Relaxed point defects in Y2Te4O11 (C2/c)

Each is one defect in a periodic cell, named by the atoms that it adds and removes. Nearby atoms may have rearranged, and its site needn't be the most stable one. Unless it was free, the lattice is the bulk crystal's, which may come from another functional.

Te in place of one Y atom (O66Te25Y11, charge +1), loosely relaxed in r2SCAN:
102
Lattice="-6.2045 7.6932 -0.0051 -6.2045 -7.6932 -0.0051 -4.3643 0 15.5348" pbc="T T T"
Y -4.883 -1.279 0.538
Y -4.884 3.848 0.549
O -7.363 -5.661 0.737
O -7.263 -0.549 0.651
Te -10.786 1.342 0.658
O -7.327 4.529 0.65
O -9.032 -2.746 0.845
O -2.841 -0.225 0.802
O -9.021 2.243 0.868
O -6.35 -2.959 1.501
O -6.365 2.166 1.47
O -6.454 7.19 1.545
O -3.693 -2.913 1.92
Te -8.348 -1.375 1.923
O -9.872 -0.173 1.902
Te -2.189 1.101 1.964
O -3.763 2.211 1.952
Te -8.333 3.745 1.991
O -11.254 2.267 2.506
O -5.127 -0.28 2.57
O -5.149 4.818 2.575
Te -5.609 -3.712 3.073
Te -11.928 -1.209 3.122
Te -5.572 1.444 3.054
O -7.289 -4.386 3.818
O -7.318 0.758 3.833
O -7.385 5.765 3.845
Te -9.074 -3.719 4.667
Te -2.929 -1.135 4.721
Te -9.024 1.405 4.657
O -9.477 -0.315 5.141
O -9.464 -5.448 5.164
O -9.555 4.823 5.165
O -10.888 -2.964 5.752
Te -6.269 -1.505 5.808
O -4.693 -0.392 5.794
Te -12.461 1.102 5.794
O -10.913 2.206 5.773
Te -6.257 3.618 5.801
O -8.266 -2.997 6.231
O -8.261 2.113 6.253
O -8.288 7.238 6.269
O -5.599 -2.829 6.947
O -11.792 -0.263 6.9
O -5.579 2.297 6.945
O -7.321 4.529 7.037
O -7.318 -5.72 7.069
O -7.322 -0.597 7.052
Y -9.709 -1.308 7.175
Y -3.494 1.254 7.223
Y -9.711 3.796 7.192
Y -13.28 -1.317 8.307
Y -7.075 1.239 8.346
Y -7.072 -3.88 8.358
O -9.465 0.53 8.448
O -9.453 -4.595 8.471
O -11.196 -2.383 8.546
O -9.465 5.644 8.461
O -4.999 0.179 8.591
O -11.193 2.748 8.583
O -8.499 -7.309 9.223
O -8.514 -2.185 9.264
O -8.502 2.945 9.258
Te -10.53 -3.696 9.711
O -5.87 -2.28 9.75
Te -4.329 -1.165 9.725
O -12.085 0.291 9.708
Te -10.536 1.4 9.715
O -5.874 2.871 9.736
O -7.265 5.381 10.343
O -7.256 -4.897 10.367
O -7.325 0.237 10.363
Te -13.946 1.077 10.817
Te -7.724 3.666 10.834
Te -7.77 -1.477 10.867
O -9.471 -5.921 11.57
O -9.447 4.371 11.633
O -9.491 -0.845 11.663
Te -5.001 1.171 12.369
Te -11.164 3.727 12.416
Te -11.221 -1.492 12.487
O -11.608 5.433 12.938
O -11.543 -4.811 12.98
O -11.636 0.246 12.954
Te -8.385 -3.731 13.616
O -13.076 -2.151 13.647
Te -14.655 -1.071 13.586
O -6.847 0.373 13.575
Te -8.403 1.457 13.554
O -13.016 2.912 13.618
O -4.213 0.358 13.886
O -10.396 3.01 14.011
O -10.433 -2.201 14.079
O -7.744 -2.321 14.666
O -13.961 0.345 14.708
O -7.756 2.822 14.675
O -9.479 0.585 14.821
Y -11.78 1.314 14.914
O -9.481 5.754 14.878
O -9.376 -4.628 14.983
Y -11.901 -3.859 15.001
Y -5.66 -1.21 14.952
